Relaxed crystal structures

TiGeMoO6 (C2/m), relaxed in r2SCAN+U:
{"group": "C2/m", "cell": {"a": 4.776, "b": 8.355, "c": 9.356, "beta": 91.63}, "sites": [["Ti", "4i", 0.0075, 0, 0.2388], ["Ge", "4g", 0, 0.3343, 0], ["Mo", "4h", 0, 0.3218, 0.5], ["O", "4i", 0.3191, 0, 0.3816], ["O", "4i", 0.3503, 0, 0.1122], ["O", "8j", 0.1549, 0.1583, 0.6278], ["O", "8j", 0.164, 0.1707, 0.8908]]}

TiGeMoO6 (Cmmm), relaxed in r2SCAN+U:
{"group": "Cmmm", "cell": {"a": 6.451, "b": 6.475, "c": 8.991}, "sites": [["Ge", "2a", 0, 0, 0], ["Mo", "4k", 0, 0, 0.3344], ["Ge", "2c", 0.5, 0, 0.5], ["Ti", "4l", 0, 0.5, 0.1617], ["O", "4g", 0.3006, 0, 0], ["O", "8o", 0.3095, 0, 0.3366], ["O", "4j", 0, 0.2145, 0.5], ["O", "8n", 0, 0.1951, 0.1563]]}

TiGeMoO6 (Pc), relaxed in r2SCAN+U:
{"group": "Pc", "cell": {"a": 2.951, "b": 13.867, "c": 5.438, "beta": 122.7}, "sites": [["Ti", "2a", 0, 0.2371, 0], ["Ge", "2a", 0.007, 0.0768, 0.5034], ["Mo", "2a", 0.9841, 0.4105, 0.4929], ["O", "2a", 0.2456, 0.4793, 0.2621], ["O", "2a", 0.3074, 0.172, 0.804], ["O", "2a", 0.3255, 0.1398, 0.3216], ["O", "2a", 0.6944, 0.0137, 0.6907], ["O", "2a", 0.6989, 0.3025, 0.1968], ["O", "2a", 0.7182, 0.341, 0.7131]]}

TiGeMoO6 (Pna21), relaxed in r2SCAN+U:
{"group": "Pna2_1", "cell": {"a": 4.971, "b": 5.459, "c": 13.626}, "sites": [["Ge", "4a", 0.2383, 0.8984, 0], ["Ti", "4a", 0.2491, 0.9102, 0.3408], ["Mo", "4a", 0.2595, 0.9059, 0.6666], ["O", "4a", 0.3858, 0.1245, 0.0855], ["O", "4a", 0.0816, 0.1249, 0.9157], ["O", "4a", 0.4341, 0.1359, 0.4282], ["O", "4a", 0.0931, 0.1259, 0.2485], ["O", "4a", 0.4217, 0.133, 0.7639], ["O", "4a", 0.0847, 0.1412, 0.5742]]}

TiGeMoO6 (P42nm), relaxed in r2SCAN+U:
{"group": "P4_2nm", "cell": {"a": 4.563, "c": 9.02}, "sites": [["Ge", "2a", 0, 0, 0], ["Mo", "2a", 0, 0, 0.3337], ["Ti", "2a", 0, 0, 0.6607], ["O", "4c", 0.2934, 0.2934, 0.0067], ["O", "4c", 0.3107, 0.3107, 0.3385], ["O", "4c", 0.3043, 0.3043, 0.6573]]}

TiGeMoO6 (Pmn21), relaxed in r2SCAN+U:
{"group": "Pmn2_1", "cell": {"a": 2.949, "b": 55.597, "c": 4.564}, "sites": [["Ge", "2a", 0, 0.0192, -0.0005], ["Ge", "2a", 0, 0.9424, -0.0006], ["Ge", "2a", 0, 0.096, -0.0002], ["Ge", "2a", 0, 0.8656, 0], ["Ti", "2a", 0, 0.1743, 0.0001], ["Ti", "2a", 0, 0.7837, 0.0013], ["Ti", "2a", 0, 0.2577, 0.0013], ["Ti", "2a", 0, 0.7004, -0.0003], ["Mo", "2a", 0, 0.3428, -0.0037], ["Mo", "2a", 0, 0.6123, -0.0047], ["Mo", "2a", 0, 0.4326, -0.0047], ["Mo", "2a", 0, 0.5225, -0.0047], ["O", "2a", 0, 0.042, 0.3153], ["O", "2a", 0, 0.9964, 0.6839], ["O", "2a", 0, 0.9652, 0.3152], ["O", "2a", 0, 0.9197, 0.6834], ["O", "2a", 0, 0.1187, 0.3136], ["O", "2a", 0, 0.0733, 0.6836], ["O", "2a", 0, 0.8883, 0.3156], ["O", "2a", 0, 0.8418, 0.704], ["O", "2a", 0, 0.2002, 0.3099], ["O", "2a", 0, 0.1499, 0.6868], ["O", "2a", 0, 0.8095, 0.3124], ["O", "2a", 0, 0.7582, 0.7079], ["O", "2a", 0, 0.2837, 0.3085], ["O", "2a", 0, 0.2322, 0.7074], ["O", "2a", 0, 0.7262, 0.3102], ["O", "2a", 0, 0.6743, 0.7219], ["O", "2a", 0, 0.3705, 0.2659], ["O", "2a", 0, 0.3157, 0.7089], ["O", "2a", 0, 0.6399, 0.2679], ["O", "2a", 0, 0.5846, 0.7231], ["O", "2a", 0, 0.4603, 0.2671], ["O", "2a", 0, 0.405, 0.7227], ["O", "2a", 0, 0.5501, 0.2672], ["O", "2a", 0, 0.4948, 0.7234]]}

TiGeMoO6 (P-421m), relaxed in r2SCAN+U:
{"group": "P-42_1m", "cell": {"a": 4.565, "c": 27.154}, "sites": [["Ge", "2c", 0, 0.5, 0.0261], ["Ge", "2c", 0, 0.5, 0.9223], ["Ge", "2c", 0, 0.5, 0.13], ["Ti", "2c", 0, 0.5, 0.8164], ["Ti", "2c", 0, 0.5, 0.2386], ["Ti", "2c", 0, 0.5, 0.7072], ["Mo", "2c", 0, 0.5, 0.3512], ["Mo", "2c", 0, 0.5, 0.59], ["Mo", "2c", 0, 0.5, 0.4702], ["O", "4e", 0.3095, 0.8095, 0.0258], ["O", "4e", 0.3084, 0.8084, 0.922], ["O", "4e", 0.305, 0.805, 0.1293], ["O", "4e", 0.3091, 0.8091, 0.8177], ["O", "4e", 0.3048, 0.8048, 0.2386], ["O", "4e", 0.3003, 0.8003, 0.7076], ["O", "4e", 0.3042, 0.8042, 0.3498], ["O", "4e", 0.306, 0.806, 0.5897], ["O", "4e", 0.3047, 0.8047, 0.4701]]}

TiGeMoO6 (P-421m), relaxed in r2SCAN+U:
{"group": "P-42_1m", "cell": {"a": 4.563, "c": 9.02}, "sites": [["Ti", "2c", 0, 0.5, 0.0827], ["Ge", "2c", 0, 0.5, 0.7571], ["Mo", "2c", 0, 0.5, 0.4119], ["O", "4e", 0.3075, 0.8075, 0.0868], ["O", "4e", 0.2937, 0.7937, 0.7599], ["O", "4e", 0.308, 0.808, 0.4067]]}

TiGeMoO6 (P-421m), relaxed in r2SCAN+U:
{"group": "P-42_1m", "cell": {"a": 4.558, "c": 18.1}, "sites": [["Ge", "2c", 0, 0.5, 0.0392], ["Ti", "2c", 0, 0.5, 0.202], ["Mo", "2c", 0, 0.5, 0.3661], ["Mo", "2c", 0, 0.5, 0.5452], ["Ge", "2c", 0, 0.5, 0.7177], ["Ti", "2c", 0, 0.5, 0.8799], ["O", "4e", 0.3031, 0.8031, 0.0385], ["O", "4e", 0.3072, 0.8072, 0.2041], ["O", "4e", 0.3078, 0.8078, 0.3636], ["O", "4e", 0.3059, 0.8059, 0.5451], ["O", "4e", 0.2932, 0.7932, 0.7193], ["O", "4e", 0.3094, 0.8094, 0.8823]]}

TiGeMoO6 (Pc), relaxed in r2SCAN+U:
{"group": "Pc", "cell": {"a": 9.067, "b": 4.568, "c": 5.459, "beta": 123.8}, "sites": [["Ge", "2a", 0, 0.7526, 0], ["Mo", "2a", 0.3334, 0.7529, -0.0087], ["Ti", "2a", 0.681, 0.7462, 0.0264], ["O", "2a", 0.096, 0.0437, 0.3096], ["O", "2a", 0.9086, 0.4536, 0.6968], ["O", "2a", 0.449, 0.0596, 0.2929], ["O", "2a", 0.2231, 0.4314, 0.6971], ["O", "2a", 0.7812, 0.0616, 0.3099], ["O", "2a", 0.5764, 0.4498, 0.6955]]}

TiGeMoO6 (Pc), relaxed in HSE06:
{"group": "Pc", "cell": {"a": 5.731, "b": 13.899, "c": 5.438, "beta": 121.93}, "sites": [["Ti", "2a", 0, 0.2357, 0], ["Ti", "2a", 0.4801, 0.2433, -0.0488], ["Ge", "2a", -0.008, 0.0783, 0.4848], ["Ge", "2a", 0.497, 0.0761, 0.4799], ["Mo", "2a", 0.5112, 0.4095, 0.4583], ["Mo", "2a", 0.9669, 0.4135, 0.4775], ["O", "2a", 0.1217, 0.4789, 0.2527], ["O", "2a", 0.6233, 0.4841, 0.2211], ["O", "2a", 0.1447, 0.1737, 0.7881], ["O", "2a", 0.6503, 0.1733, 0.7883], ["O", "2a", 0.1579, 0.1412, 0.3074], ["O", "2a", 0.653, 0.1403, 0.3012], ["O", "2a", 0.3369, 0.0151, 0.6679], ["O", "2a", 0.8395, 0.0135, 0.6712], ["O", "2a", 0.3449, 0.3054, 0.1711], ["O", "2a", 0.8374, 0.3048, 0.1788], ["O", "2a", 0.3422, 0.3444, 0.6726], ["O", "2a", 0.8546, 0.3387, 0.7047]]}

TiGeMoO6 (P-421m), relaxed in HSE06:
{"group": "P-42_1m", "cell": {"a": 4.551, "c": 8.939}, "sites": [["Ti", "2c", 0, 0.5, 0.0838], ["Ge", "2c", 0, 0.5, 0.7571], ["Mo", "2c", 0, 0.5, 0.4117], ["O", "4e", 0.3073, 0.8073, 0.0864], ["O", "4e", 0.2942, 0.7942, 0.7588], ["O", "4e", 0.3072, 0.8072, 0.4078]]}

TiGeMoO6 (P-1), relaxed in r2SCAN+U:
{"group": "P-1", "cell": {"a": 4.563, "b": 5.469, "c": 14.959, "alpha": 93.16, "beta": 90.63, "gamma": 90.01}, "sites": [["Ti", "2i", -0.0084, 0.311, 0.4183], ["Ti", "2i", 0.4987, 0.1871, 0.5812], ["Ge", "2i", 0.5012, 0.6328, 0.9169], ["Ge", "2i", 0.4941, 0.1107, 0.2522], ["Mo", "2i", 0.0013, 0.1318, 0.9156], ["Mo", "2i", -0.0048, 0.6073, 0.2496], ["O", "2i", 0.2229, 0.8505, 0.9645], ["O", "2i", 0.2167, 0.3328, 0.3052], ["O", "2i", 0.2302, 0.4027, 0.6329], ["O", "2i", 0.2217, 0.5868, 0.1306], ["O", "2i", 0.2275, 0.6123, 0.4716], ["O", "2i", 0.2308, 0.1131, 0.7975], ["O", "2i", 0.2654, 0.1094, 0.4742], ["O", "2i", 0.2906, 0.8505, 0.3025], ["O", "2i", 0.2883, 0.8937, 0.6392], ["O", "2i", 0.2977, 0.1063, 0.1379], ["O", "2i", 0.3042, 0.3651, 0.9691], ["O", "2i", 0.3081, 0.6274, 0.8024]]}

TiGeMoO6 (P-1), relaxed in HSE06:
{"group": "P-1", "cell": {"a": 4.577, "b": 5.452, "c": 14.588, "alpha": 91.63, "beta": 90.7, "gamma": 91.27}, "sites": [["Ti", "2i", 0.002, 0.3194, 0.4166], ["Ti", "2i", 0.486, 0.1904, 0.582], ["Ge", "2i", 0.4897, 0.6486, 0.9209], ["Ge", "2i", 0.4882, 0.1289, 0.2548], ["Mo", "2i", 0.0001, 0.1439, 0.9074], ["Mo", "2i", -0.0025, 0.6308, 0.239], ["O", "2i", 0.2134, 0.86, 0.9683], ["O", "2i", 0.213, 0.3482, 0.3028], ["O", "2i", 0.2259, 0.3891, 0.6387], ["O", "2i", 0.2317, 0.5744, 0.1283], ["O", "2i", 0.2286, 0.6125, 0.4719], ["O", "2i", 0.2419, 0.0951, 0.797], ["O", "2i", 0.2636, 0.1137, 0.4733], ["O", "2i", 0.2844, 0.8579, 0.3008], ["O", "2i", 0.2924, 0.8837, 0.6375], ["O", "2i", 0.2971, 0.1019, 0.1384], ["O", "2i", 0.3019, 0.3658, 0.9671], ["O", "2i", 0.3028, 0.6189, 0.8053]]}
